Relaxed structures from a DFT study of the B20 CoSi(001) / 7.8 N atoms per nm² / B20 CoSi(001) junction

They can include metastable forms and reference structures, such as a clean host or a free molecule. Learned potentials proposed many of the starting structures, and made any amorphous part.

One of the parted halves (39 Co, 3 N and 40 Si atoms), relaxed in r2SCAN with the first 32 atoms held:
82
Lattice="8.7648 0 0 0 8.7648 0 0 0 37" pbc="T T F"
Si 0.047 0.868 6.547
Si 4.429 0.868 6.547
Co 0.915 3.106 6.5
Co 5.297 3.106 6.5
Si 0.047 5.25 6.547
Si 4.429 5.25 6.547
Co 0.915 7.488 6.5
Co 5.297 7.488 6.5
Co 2.191 0.915 7.415
Co 6.574 0.915 7.415
Si 3.059 3.059 7.368
Si 7.441 3.059 7.368
Co 2.191 5.297 7.415
Co 6.574 5.297 7.415
Si 3.059 7.441 7.368
Si 7.441 7.441 7.368
Co 0 0 8.691
Co 4.382 0 8.691
Si 0.868 2.238 8.738
Si 5.25 2.238 8.738
Co 0 4.382 8.691
Co 4.382 4.382 8.691
Si 0.868 6.621 8.738
Si 5.25 6.621 8.738
Si 2.238 0.047 9.559
Si 6.621 0.047 9.559
Co 3.106 2.191 9.606
Co 7.488 2.191 9.606
Si 2.238 4.429 9.559
Si 6.621 4.429 9.559
Co 3.106 6.574 9.606
Co 7.488 6.574 9.606
Si 0.043 0.859 10.929
Si 4.428 0.86 10.944
Co 0.924 3.097 10.877
Co 5.295 3.101 10.894
Si 4.434 5.246 10.95
Si 0.051 5.252 10.919
Co 0.914 7.482 10.892
Co 5.292 7.483 10.895
Si 7.431 3.051 11.744
Co 2.189 0.905 11.784
Co 6.567 0.907 11.813
Si 3.064 3.061 11.752
Co 2.203 5.305 11.771
Co 6.568 5.292 11.806
Si 3.054 7.442 11.758
Si 7.428 7.428 11.756
Co 8.737 4.375 13.005
Si 0.861 2.224 13.106
Co 4.358 4.375 13.104
Co 4.38 8.749 13.098
Co 8.714 8.756 13.07
Si 5.258 2.243 13.152
Si 0.836 6.581 13.157
Si 5.238 6.589 13.173
Si 2.241 0.024 13.912
Co 3.115 2.199 13.949
Si 2.19 4.467 13.899
Si 6.575 0.022 13.98
Co 7.502 2.189 13.952
Si 6.687 4.459 14.004
Co 3.112 6.543 13.971
Co 7.472 6.603 13.958
Co 0.954 3.14 15.161
Co 0.807 7.615 15.193
Co 5.343 3.112 15.252
Co 5.147 7.384 15.357
Si 4.422 0.864 15.491
Si 8.762 0.922 15.452
Si 4.453 5.162 15.837
Co 2.202 0.939 15.997
Si 7.386 7.525 16.05
Co 6.591 0.912 16.084
Si 3.15 2.935 16.11
Si 7.453 3.052 16.146
Co 6.761 5.319 16.11
Si 2.943 7.572 16.111
Si 1.449 4.975 16.532
N 8.646 4.228 16.64
N 1.572 6.651 16.683
N 3.11 4.49 16.918

One of the parted halves (45 Co, 3 N and 44 Si atoms), relaxed in r2SCAN with the first 32 atoms held:
92
Lattice="8.7648 0 0 0 8.7648 0 0 0 37" pbc="T T F"
Co 1.284 2.462 26.444
Co 5.666 2.462 26.444
Co 1.284 6.844 26.444
Co 5.666 6.844 26.444
Si 0.416 0.223 26.491
Si 4.798 0.223 26.491
Si 0.416 4.606 26.491
Si 4.798 4.606 26.491
Si 3.428 2.414 27.312
Si 7.81 2.414 27.312
Si 3.428 6.797 27.312
Si 7.81 6.797 27.312
Co 2.56 0.27 27.359
Co 6.943 0.27 27.359
Co 2.56 4.653 27.359
Co 6.943 4.653 27.359
Co 0.369 3.738 28.635
Co 4.751 3.738 28.635
Co 0.369 8.12 28.635
Co 4.751 8.12 28.635
Si 1.237 1.594 28.682
Si 5.619 1.594 28.682
Si 1.237 5.976 28.682
Si 5.619 5.976 28.682
Co 3.475 1.547 29.55
Co 7.857 1.547 29.55
Si 2.607 3.785 29.503
Si 6.99 3.785 29.503
Co 3.475 5.929 29.55
Co 7.857 5.929 29.55
Si 2.607 8.168 29.503
Si 6.99 8.168 29.503
Si 5.172 0.491 17.512
Co 5.857 2.537 17.839
Si 5.064 4.625 17.771
Co 5.672 6.791 17.879
N 4.159 7.906 17.908
Si 7.981 2.414 18.446
N 0.914 6.873 18.424
N 0.946 2.527 18.45
Si 7.893 6.815 18.466
Co 2.557 7.637 18.636
Co 7.013 0.309 18.715
Co 7.059 4.702 18.747
Si 1.331 1.494 19.786
Si 1.266 5.841 19.84
Co 4.734 8.12 19.764
Si 5.544 1.609 19.86
Co 4.758 3.738 19.865
Si 5.57 5.92 19.931
Co 0.393 8.171 19.926
Co 0.384 3.778 19.952
Si 2.617 3.791 20.6
Si 7.007 3.748 20.75
Si 7 8.149 20.733
Co 7.898 1.508 20.815
Co 3.457 1.564 20.827
Co 3.419 5.933 20.771
Co 7.895 5.902 20.829
Si 2.619 8.215 20.755
Co 1.296 2.469 22.027
Co 5.655 6.856 22.038
Si 0.425 0.213 22.119
Si 4.81 0.229 22.074
Co 5.67 2.451 22.053
Si 0.425 4.596 22.137
Si 4.776 4.603 22.073
Co 1.286 6.838 22.057
Si 3.422 2.432 22.921
Si 7.818 2.41 22.923
Si 3.425 6.794 22.908
Si 7.806 6.8 22.928
Co 2.559 0.28 22.981
Co 6.924 0.269 22.99
Co 6.911 4.649 22.984
Co 2.557 4.65 22.978
Co 4.748 8.119 24.247
Si 1.238 1.601 24.295
Si 5.613 1.598 24.299
Co 0.368 3.736 24.264
Co 4.75 3.743 24.254
Si 1.239 5.979 24.299
Si 5.612 5.981 24.293
Co 0.371 8.122 24.26
Si 2.609 3.79 25.118
Si 6.988 3.788 25.118
Si 2.611 8.172 25.118
Si 6.989 8.17 25.121
Co 3.474 1.554 25.161
Co 7.859 1.551 25.162
Co 3.473 5.936 25.16
Co 7.855 5.936 25.161

One of the parted halves (39 Co, 2 N and 40 Si atoms), relaxed in r2SCAN with the first 32 atoms held:
81
Lattice="8.7648 0 0 0 8.7648 0 0 0 37" pbc="T T F"
Si 0.047 0.868 6.547
Si 4.429 0.868 6.547
Co 0.915 3.106 6.5
Co 5.297 3.106 6.5
Si 0.047 5.25 6.547
Si 4.429 5.25 6.547
Co 0.915 7.488 6.5
Co 5.297 7.488 6.5
Co 2.191 0.915 7.415
Co 6.574 0.915 7.415
Si 3.059 3.059 7.368
Si 7.441 3.059 7.368
Co 2.191 5.297 7.415
Co 6.574 5.297 7.415
Si 3.059 7.441 7.368
Si 7.441 7.441 7.368
Co 0 0 8.691
Co 4.382 0 8.691
Si 0.868 2.238 8.738
Si 5.25 2.238 8.738
Co 0 4.382 8.691
Co 4.382 4.382 8.691
Si 0.868 6.621 8.738
Si 5.25 6.621 8.738
Si 2.238 0.047 9.559
Si 6.621 0.047 9.559
Co 3.106 2.191 9.606
Co 7.488 2.191 9.606
Si 2.238 4.429 9.559
Si 6.621 4.429 9.559
Co 3.106 6.574 9.606
Co 7.488 6.574 9.606
Si 0.042 0.859 10.928
Si 4.426 0.864 10.938
Co 0.916 3.104 10.884
Co 5.288 3.103 10.892
Si 4.428 5.244 10.942
Si 0.05 5.251 10.933
Co 0.92 7.482 10.892
Co 5.294 7.486 10.892
Si 7.435 3.065 11.737
Co 2.189 0.901 11.786
Co 6.563 0.912 11.794
Si 3.059 3.065 11.757
Co 2.195 5.301 11.791
Co 6.57 5.291 11.79
Si 3.06 7.433 11.752
Si 7.438 7.437 11.75
Si 0.858 2.217 13.103
Si 5.24 2.236 13.146
Co 0.003 4.382 13.061
Co 4.381 4.392 13.111
Si 5.258 6.616 13.129
Co 4.36 8.747 13.088
Co 8.76 8.75 13.064
Si 0.889 6.606 13.175
Si 2.22 0.025 13.925
Si 6.612 0.045 13.942
Co 3.103 2.173 13.949
Co 7.473 2.21 13.926
Si 2.233 4.424 13.952
Si 6.65 4.454 13.957
Co 3.113 6.534 14.044
Co 7.509 6.614 13.963
Co 0.892 3.1 15.201
Co 5.351 3.127 15.29
Co 5.293 7.464 15.287
Si 8.732 0.903 15.378
Si 0.133 5.255 15.4
Si 4.494 5.287 15.44
Co 0.898 7.514 15.367
Si 4.408 0.912 15.47
Co 6.604 0.919 16.038
Co 6.738 5.313 16.047
Co 2.127 0.839 16.067
Si 7.5 3.107 16.089
Si 3.263 7.513 16.08
Si 7.435 7.54 16.104
Si 2.862 2.943 16.165
N 4.056 4.064 16.573
N 1.916 8.004 16.975

One of the parted halves (45 Co, 4 N and 44 Si atoms), relaxed in r2SCAN with the first 32 atoms held:
93
Lattice="8.7648 0 0 0 8.7648 0 0 0 37" pbc="T T F"
Co 1.284 2.462 26.444
Co 5.666 2.462 26.444
Co 1.284 6.844 26.444
Co 5.666 6.844 26.444
Si 0.416 0.223 26.491
Si 4.798 0.223 26.491
Si 0.416 4.606 26.491
Si 4.798 4.606 26.491
Si 3.428 2.414 27.312
Si 7.81 2.414 27.312
Si 3.428 6.797 27.312
Si 7.81 6.797 27.312
Co 2.56 0.27 27.359
Co 6.943 0.27 27.359
Co 2.56 4.653 27.359
Co 6.943 4.653 27.359
Co 0.369 3.738 28.635
Co 4.751 3.738 28.635
Co 0.369 8.12 28.635
Co 4.751 8.12 28.635
Si 1.237 1.594 28.682
Si 5.619 1.594 28.682
Si 1.237 5.976 28.682
Si 5.619 5.976 28.682
Co 3.475 1.547 29.55
Co 7.857 1.547 29.55
Si 2.607 3.785 29.503
Si 6.99 3.785 29.503
Co 3.475 5.929 29.55
Co 7.857 5.929 29.55
Si 2.607 8.168 29.503
Si 6.99 8.168 29.503
N 3.921 5.898 17.443
Si 4.861 4.534 17.832
N 7.337 7.482 17.831
Co 5.666 2.476 17.854
Co 5.699 6.878 17.864
Si 4.561 0.491 17.973
Si 7.833 2.42 18.316
N 0.793 2.559 18.419
Co 6.892 0.29 18.543
N 1.335 7.081 18.477
Si 8.489 6.34 18.561
Co 6.977 4.621 18.728
Si 2.962 6.462 18.738
Co 2.478 8.71 18.712
Si 1.267 1.56 19.766
Co 0.288 3.819 19.828
Si 5.579 1.596 19.927
Co 4.772 3.718 19.934
Co 0.41 8.13 19.915
Co 4.683 8.053 19.929
Si 5.616 5.946 19.953
Si 2.579 3.848 20.606
Si 7.001 8.151 20.685
Co 3.45 1.548 20.758
Co 7.862 1.504 20.775
Si 6.985 3.766 20.776
Co 7.851 5.915 20.795
Si 2.606 8.114 20.835
Co 3.497 5.889 20.851
Co 1.278 2.475 21.976
Si 0.488 4.651 22.013
Si 0.416 0.211 22.096
Si 4.781 0.213 22.095
Co 5.663 2.421 22.071
Si 4.81 4.58 22.117
Co 1.288 6.841 22.142
Co 5.69 6.857 22.076
Si 3.408 2.431 22.887
Si 7.828 2.414 22.903
Si 7.825 6.794 22.921
Co 2.545 0.291 22.99
Co 6.93 0.28 22.986
Co 2.561 4.651 22.978
Co 6.934 4.654 22.982
Si 3.431 6.788 22.958
Co 0.375 3.745 24.22
Si 1.232 1.615 24.284
Si 5.61 1.591 24.303
Co 4.749 3.729 24.261
Si 1.233 5.976 24.305
Si 5.62 5.974 24.305
Co 0.36 8.137 24.261
Co 4.748 8.121 24.264
Si 2.605 3.786 25.114
Si 6.999 3.784 25.112
Si 2.603 8.176 25.122
Si 6.989 8.172 25.116
Co 3.469 1.557 25.161
Co 7.861 1.555 25.158
Co 3.474 5.93 25.173
Co 7.857 5.93 25.166

One of the parted halves (44 Co, 6 N and 44 Si atoms), relaxed in r2SCAN with the first 32 atoms held:
94
Lattice="8.7648 0 0 0 8.7648 0 0 0 37" pbc="T T F"
Si 0.047 0.868 6.547
Si 4.429 0.868 6.547
Co 0.915 3.106 6.5
Co 5.297 3.106 6.5
Si 0.047 5.25 6.547
Si 4.429 5.25 6.547
Co 0.915 7.488 6.5
Co 5.297 7.488 6.5
Co 2.191 0.915 7.415
Co 6.574 0.915 7.415
Si 3.059 3.059 7.368
Si 7.441 3.059 7.368
Co 2.191 5.297 7.415
Co 6.574 5.297 7.415
Si 3.059 7.441 7.368
Si 7.441 7.441 7.368
Co 0 0 8.691
Co 4.382 0 8.691
Si 0.868 2.238 8.738
Si 5.25 2.238 8.738
Co 0 4.382 8.691
Co 4.382 4.382 8.691
Si 0.868 6.621 8.738
Si 5.25 6.621 8.738
Si 2.238 0.047 9.559
Si 6.621 0.047 9.559
Co 3.106 2.191 9.606
Co 7.488 2.191 9.606
Si 2.238 4.429 9.559
Si 6.621 4.429 9.559
Co 3.106 6.574 9.606
Co 7.488 6.574 9.606
Si 0.046 0.86 10.949
Si 4.426 0.862 10.932
Co 0.906 3.096 10.893
Co 5.291 3.102 10.885
Si 0.045 5.247 10.932
Si 4.431 5.252 10.922
Co 0.913 7.486 10.895
Co 5.301 7.488 10.884
Si 7.437 3.051 11.748
Si 3.061 7.442 11.74
Co 2.192 0.908 11.819
Co 6.567 0.905 11.804
Si 3.043 3.057 11.75
Co 2.186 5.299 11.77
Co 6.573 5.301 11.784
Si 7.446 7.443 11.758
Si 5.229 2.247 13.098
Co 4.345 4.395 13.051
Co 8.747 4.376 13.073
Si 5.25 6.619 13.129
Co 0.019 8.741 13.109
Co 4.386 8.752 13.083
Si 0.875 2.225 13.151
Si 0.901 6.613 13.165
Si 6.6 4.445 13.91
Si 2.205 4.47 13.92
Co 3.125 6.55 13.936
Si 2.276 0.005 13.987
Si 6.628 0.021 13.961
Co 3.091 2.248 14.012
Co 7.478 2.156 13.979
Co 7.493 6.6 13.989
Si 4.456 0.898 15.247
Co 5.239 3.142 15.183
Si 0.084 0.879 15.331
Co 0.962 3.139 15.273
Si 0.017 5.234 15.329
Co 5.258 7.499 15.301
Si 4.374 5.318 15.432
Co 1.035 7.408 15.38
Si 7.345 3.138 16.015
Co 2.216 1.006 16.107
Co 6.583 5.322 16.073
Co 6.628 0.976 16.212
Si 7.439 7.459 16.173
Si 3.215 3.23 16.259
N 3.203 4.934 16.87
Si 3.513 7.881 16.931
Si 1.593 5.588 17.201
N 1.803 7.333 17.233
Co 0.263 8.573 17.309
Co 4.4 1.115 17.447
Co 8.62 4.208 17.463
Co 4.673 6.025 17.622
N 2.889 2.192 17.657
Si 1.205 2.467 17.869
Co 6 8.016 17.91
N 6.11 1.071 18.109
Si 7.551 2.064 18.218
Si 7.289 5.815 18.18
N 0.246 1.238 18.603
N 5.847 6.476 18.863

One of the parted halves (40 Co and 40 Si atoms), relaxed in r2SCAN with the first 32 atoms held:
80
Lattice="8.7648 0 0 0 8.7648 0 0 0 37" pbc="T T F"
Co 1.284 2.462 26.444
Co 5.666 2.462 26.444
Co 1.284 6.844 26.444
Co 5.666 6.844 26.444
Si 0.416 0.223 26.491
Si 4.798 0.223 26.491
Si 0.416 4.606 26.491
Si 4.798 4.606 26.491
Si 3.428 2.414 27.312
Si 7.81 2.414 27.312
Si 3.428 6.797 27.312
Si 7.81 6.797 27.312
Co 2.56 0.27 27.359
Co 6.943 0.27 27.359
Co 2.56 4.653 27.359
Co 6.943 4.653 27.359
Co 0.369 3.738 28.635
Co 4.751 3.738 28.635
Co 0.369 8.12 28.635
Co 4.751 8.12 28.635
Si 1.237 1.594 28.682
Si 5.619 1.594 28.682
Si 1.237 5.976 28.682
Si 5.619 5.976 28.682
Co 3.475 1.547 29.55
Co 7.857 1.547 29.55
Si 2.607 3.785 29.503
Si 6.99 3.785 29.503
Co 3.475 5.929 29.55
Co 7.857 5.929 29.55
Si 2.607 8.168 29.503
Si 6.99 8.168 29.503
Si 1.205 1.502 19.971
Si 5.587 1.503 19.972
Co 0.398 3.703 20.013
Co 4.781 3.703 20.013
Si 1.205 5.885 19.971
Si 5.588 5.885 19.971
Co 0.399 8.085 20.013
Co 4.781 8.085 20.014
Si 2.593 3.763 20.585
Si 6.976 3.764 20.586
Si 2.594 8.145 20.585
Si 6.976 8.146 20.586
Co 3.433 1.535 20.805
Co 7.815 1.535 20.805
Co 3.433 5.917 20.804
Co 7.815 5.918 20.804
Si 0.412 0.216 22.102
Si 4.794 0.216 22.102
Co 1.291 2.446 22.091
Co 5.673 2.446 22.092
Si 0.411 4.598 22.102
Si 4.794 4.599 22.102
Co 1.29 6.828 22.092
Co 5.673 6.828 22.091
Si 3.428 2.424 22.913
Si 7.81 2.424 22.913
Si 3.428 6.806 22.913
Si 7.81 6.806 22.913
Co 2.547 0.273 22.971
Co 6.929 0.273 22.971
Co 2.547 4.655 22.971
Co 6.93 4.656 22.971
Si 1.233 1.594 24.301
Si 5.616 1.594 24.301
Co 0.368 3.742 24.26
Co 4.751 3.742 24.26
Si 1.233 5.977 24.301
Si 5.616 5.977 24.302
Co 0.368 8.125 24.26
Co 4.75 8.125 24.26
Si 2.607 3.79 25.114
Si 6.989 3.79 25.114
Si 2.606 8.173 25.114
Si 6.989 8.172 25.114
Co 3.472 1.553 25.161
Co 7.855 1.553 25.161
Co 3.472 5.935 25.161
Co 7.855 5.935 25.161

One of the parted halves (39 Co, 1 N and 40 Si atoms), relaxed in r2SCAN with the first 32 atoms held:
80
Lattice="8.7648 0 0 0 8.7648 0 0 0 37" pbc="T T F"
Si 0.047 0.868 6.547
Si 4.429 0.868 6.547
Co 0.915 3.106 6.5
Co 5.297 3.106 6.5
Si 0.047 5.25 6.547
Si 4.429 5.25 6.547
Co 0.915 7.488 6.5
Co 5.297 7.488 6.5
Co 2.191 0.915 7.415
Co 6.574 0.915 7.415
Si 3.059 3.059 7.368
Si 7.441 3.059 7.368
Co 2.191 5.297 7.415
Co 6.574 5.297 7.415
Si 3.059 7.441 7.368
Si 7.441 7.441 7.368
Co 0 0 8.691
Co 4.382 0 8.691
Si 0.868 2.238 8.738
Si 5.25 2.238 8.738
Co 0 4.382 8.691
Co 4.382 4.382 8.691
Si 0.868 6.621 8.738
Si 5.25 6.621 8.738
Si 2.238 0.047 9.559
Si 6.621 0.047 9.559
Co 3.106 2.191 9.606
Co 7.488 2.191 9.606
Si 2.238 4.429 9.559
Si 6.621 4.429 9.559
Co 3.106 6.574 9.606
Co 7.488 6.574 9.606
Si 0.041 0.86 10.929
Si 4.427 0.865 10.941
Co 0.917 3.1 10.883
Co 5.289 3.101 10.895
Si 0.049 5.247 10.93
Si 4.431 5.245 10.942
Co 0.917 7.481 10.889
Co 5.295 7.487 10.89
Si 7.433 3.06 11.745
Si 7.438 7.44 11.748
Co 2.189 0.903 11.78
Co 6.562 0.913 11.799
Si 3.061 3.063 11.761
Co 2.195 5.296 11.783
Co 6.572 5.294 11.79
Si 3.06 7.436 11.751
Si 0.855 2.216 13.106
Co 4.39 4.398 13.108
Co 8.76 4.375 13.056
Si 0.881 6.601 13.149
Si 5.26 6.626 13.136
Co 4.362 8.751 13.089
Co 8.749 8.757 13.063
Si 5.244 2.235 13.16
Si 2.216 0.038 13.914
Co 3.102 2.19 13.948
Co 7.484 2.201 13.95
Si 2.24 4.428 13.937
Si 6.606 0.043 13.951
Si 6.649 4.461 13.961
Co 3.117 6.538 14.008
Co 7.501 6.614 13.956
Co 0.891 3.126 15.193
Co 5.355 3.149 15.29
Co 0.906 7.47 15.258
Co 5.244 7.48 15.297
Si 0.145 5.271 15.39
Si 0.004 0.868 15.461
Si 4.406 0.922 15.512
Si 4.48 5.341 15.455
Co 2.167 0.915 16.011
Co 6.601 0.936 16.026
Si 3.066 7.647 16.045
Si 7.504 3.116 16.084
Co 6.742 5.336 16.052
Si 7.434 7.555 16.087
Si 2.864 2.985 16.157
N 4.062 4.099 16.566

One of the parted halves (45 Co, 5 N and 44 Si atoms), relaxed in r2SCAN with the first 32 atoms held:
94
Lattice="8.7648 0 0 0 8.7648 0 0 0 37" pbc="T T F"
Co 1.284 2.462 26.444
Co 5.666 2.462 26.444
Co 1.284 6.844 26.444
Co 5.666 6.844 26.444
Si 0.416 0.223 26.491
Si 4.798 0.223 26.491
Si 0.416 4.606 26.491
Si 4.798 4.606 26.491
Si 3.428 2.414 27.312
Si 7.81 2.414 27.312
Si 3.428 6.797 27.312
Si 7.81 6.797 27.312
Co 2.56 0.27 27.359
Co 6.943 0.27 27.359
Co 2.56 4.653 27.359
Co 6.943 4.653 27.359
Co 0.369 3.738 28.635
Co 4.751 3.738 28.635
Co 0.369 8.12 28.635
Co 4.751 8.12 28.635
Si 1.237 1.594 28.682
Si 5.619 1.594 28.682
Si 1.237 5.976 28.682
Si 5.619 5.976 28.682
Co 3.475 1.547 29.55
Co 7.857 1.547 29.55
Si 2.607 3.785 29.503
Si 6.99 3.785 29.503
Co 3.475 5.929 29.55
Co 7.857 5.929 29.55
Si 2.607 8.168 29.503
Si 6.99 8.168 29.503
N 3.901 5.933 17.405
N 7.396 7.478 17.458
N 3.76 1.425 17.632
Si 4.847 0.097 17.837
Co 5.728 6.832 17.773
Co 5.309 2.435 17.868
Si 4.789 4.569 17.879
Si 8.725 6.841 18.28
N 1.558 7.473 18.321
Si 7.601 2.315 18.494
Co 6.987 0.182 18.565
Co 2.597 0.396 18.626
Co 6.9 4.519 18.749
Si 3.051 6.636 18.711
N 8.604 5.253 18.86
Si 1.258 1.721 19.831
Co 0.223 3.705 19.78
Si 5.587 5.945 19.927
Co 4.678 8.057 19.924
Co 0.52 8.297 19.887
Si 5.56 1.542 19.959
Co 4.726 3.714 19.968
Si 2.499 3.885 20.507
Co 7.898 5.843 20.621
Si 7.08 8.113 20.678
Co 7.855 1.518 20.793
Co 3.458 1.566 20.841
Si 6.929 3.698 20.821
Co 3.465 5.913 20.82
Si 2.606 8.177 20.833
Co 1.263 2.505 22.041
Si 0.446 4.654 22.039
Co 5.712 6.848 22.038
Si 0.438 0.231 22.111
Si 4.792 0.2 22.116
Co 5.638 2.412 22.114
Si 4.788 4.596 22.113
Co 1.272 6.837 22.102
Si 7.814 2.405 22.928
Si 3.39 2.452 22.921
Si 3.425 6.798 22.94
Si 7.845 6.781 22.888
Co 2.556 0.285 23.009
Co 6.946 0.258 22.971
Co 2.539 4.674 22.965
Co 6.947 4.661 22.968
Co 0.366 3.751 24.228
Si 1.232 1.613 24.297
Si 5.612 1.583 24.311
Co 4.745 3.743 24.26
Si 1.232 5.986 24.297
Si 5.622 5.975 24.291
Co 0.366 8.132 24.261
Co 4.755 8.113 24.267
Si 2.6 3.796 25.114
Si 6.99 3.789 25.113
Si 2.609 8.174 25.128
Si 6.994 8.165 25.112
Co 3.47 1.561 25.167
Co 7.855 1.553 25.161
Co 3.474 5.932 25.165
Co 7.857 5.929 25.159

One of the parted halves (39 Co, 2 N and 40 Si atoms), relaxed in r2SCAN with the first 32 atoms held:
81
Lattice="8.7648 0 0 0 8.7648 0 0 0 37" pbc="T T F"
Si 0.047 0.868 6.547
Si 4.429 0.868 6.547
Co 0.915 3.106 6.5
Co 5.297 3.106 6.5
Si 0.047 5.25 6.547
Si 4.429 5.25 6.547
Co 0.915 7.488 6.5
Co 5.297 7.488 6.5
Co 2.191 0.915 7.415
Co 6.574 0.915 7.415
Si 3.059 3.059 7.368
Si 7.441 3.059 7.368
Co 2.191 5.297 7.415
Co 6.574 5.297 7.415
Si 3.059 7.441 7.368
Si 7.441 7.441 7.368
Co 0 0 8.691
Co 4.382 0 8.691
Si 0.868 2.238 8.738
Si 5.25 2.238 8.738
Co 0 4.382 8.691
Co 4.382 4.382 8.691
Si 0.868 6.621 8.738
Si 5.25 6.621 8.738
Si 2.238 0.047 9.559
Si 6.621 0.047 9.559
Co 3.106 2.191 9.606
Co 7.488 2.191 9.606
Si 2.238 4.429 9.559
Si 6.621 4.429 9.559
Co 3.106 6.574 9.606
Co 7.488 6.574 9.606
Si 0.039 0.86 10.934
Si 4.428 0.863 10.936
Co 0.915 3.105 10.883
Co 5.292 3.1 10.89
Si 4.429 5.245 10.937
Si 0.048 5.251 10.935
Co 0.912 7.483 10.893
Co 5.298 7.485 10.886
Si 7.438 3.054 11.747
Si 3.054 7.438 11.748
Co 2.188 0.907 11.778
Co 6.565 0.905 11.801
Si 3.06 3.067 11.753
Co 2.188 5.304 11.791
Co 6.571 5.289 11.788
Si 7.442 7.438 11.759
Co 8.757 0.002 13.086
Si 0.864 2.236 13.102
Si 5.244 2.227 13.138
Co 4.379 4.393 13.095
Co 8.76 4.381 13.062
Si 5.249 6.616 13.12
Co 4.365 8.742 13.077
Si 0.866 6.606 13.177
Si 2.228 0.05 13.911
Co 3.116 2.198 13.934
Si 2.233 4.433 13.946
Si 6.651 4.44 13.941
Si 6.612 0.022 13.962
Co 7.486 2.175 13.954
Co 3.095 6.548 14.009
Co 7.487 6.586 13.964
Co 0.903 3.131 15.215
Co 5.358 3.133 15.244
Co 0.93 7.522 15.297
Co 5.235 7.46 15.272
Si 0.091 0.969 15.43
Si 4.444 5.319 15.412
Si 4.45 0.911 15.468
Si 0.106 5.269 15.473
Co 2.26 0.922 15.999
Co 6.608 0.926 16.072
Si 7.504 3.103 16.103
Co 6.665 5.202 16.074
Si 3.098 7.644 16.063
Si 2.899 2.994 16.163
Si 7.261 7.284 16.202
N 4.095 4.109 16.583
N 8.259 8.591 16.645

One of the parted halves (45 Co, 4 N and 44 Si atoms), relaxed in r2SCAN with the first 32 atoms held:
93
Lattice="8.7648 0 0 0 8.7648 0 0 0 37" pbc="T T F"
Co 1.284 2.462 26.444
Co 5.666 2.462 26.444
Co 1.284 6.844 26.444
Co 5.666 6.844 26.444
Si 0.416 0.223 26.491
Si 4.798 0.223 26.491
Si 0.416 4.606 26.491
Si 4.798 4.606 26.491
Si 3.428 2.414 27.312
Si 7.81 2.414 27.312
Si 3.428 6.797 27.312
Si 7.81 6.797 27.312
Co 2.56 0.27 27.359
Co 6.943 0.27 27.359
Co 2.56 4.653 27.359
Co 6.943 4.653 27.359
Co 0.369 3.738 28.635
Co 4.751 3.738 28.635
Co 0.369 8.12 28.635
Co 4.751 8.12 28.635
Si 1.237 1.594 28.682
Si 5.619 1.594 28.682
Si 1.237 5.976 28.682
Si 5.619 5.976 28.682
Co 3.475 1.547 29.55
Co 7.857 1.547 29.55
Si 2.607 3.785 29.503
Si 6.99 3.785 29.503
Co 3.475 5.929 29.55
Co 7.857 5.929 29.55
Si 2.607 8.168 29.503
Si 6.99 8.168 29.503
N 3.81 5.866 17.527
Co 5.586 6.843 17.829
Si 4.607 0.348 17.923
Co 5.584 2.407 17.86
Si 4.78 4.503 17.853
N 7.314 7.24 17.876
N 1.019 4.999 18.441
Co 6.865 0.144 18.535
Si 7.693 2.36 18.498
N 1.447 7.447 18.455
Si 2.478 5.973 18.64
Si 8.698 6.374 18.635
Co 6.868 4.618 18.699
Co 2.481 0.155 18.773
Co 0.347 3.723 19.701
Si 1.266 1.663 19.84
Si 5.56 1.559 19.923
Co 4.747 3.69 19.945
Si 5.58 5.951 19.945
Co 0.416 8.225 19.925
Co 4.713 8.077 19.951
Si 2.578 3.811 20.595
Si 7 3.761 20.744
Si 7.012 8.144 20.706
Co 7.861 1.531 20.774
Co 3.471 1.554 20.828
Co 3.475 5.882 20.825
Co 7.835 5.913 20.789
Si 2.627 8.088 20.804
Co 1.267 2.494 22.036
Si 0.473 4.653 21.994
Si 0.435 0.227 22.102
Si 4.786 0.213 22.114
Co 5.673 2.432 22.074
Si 4.8 4.582 22.107
Co 1.288 6.84 22.119
Co 5.67 6.848 22.08
Si 3.408 2.435 22.913
Si 7.819 2.421 22.911
Si 3.427 6.783 22.946
Si 7.824 6.791 22.913
Co 2.548 0.279 23.002
Co 6.939 0.281 22.977
Co 2.546 4.654 22.977
Co 6.934 4.653 22.972
Co 0.37 3.751 24.222
Si 1.231 1.613 24.29
Si 5.612 1.593 24.302
Co 4.75 3.736 24.262
Si 1.23 5.981 24.298
Si 5.619 5.974 24.301
Co 0.359 8.133 24.256
Co 4.752 8.119 24.269
Si 2.603 3.789 25.115
Si 6.996 3.787 25.111
Si 2.606 8.172 25.124
Si 6.99 8.172 25.114
Co 3.47 1.557 25.164
Co 7.858 1.556 25.16
Co 3.472 5.929 25.171
Co 7.856 5.93 25.163
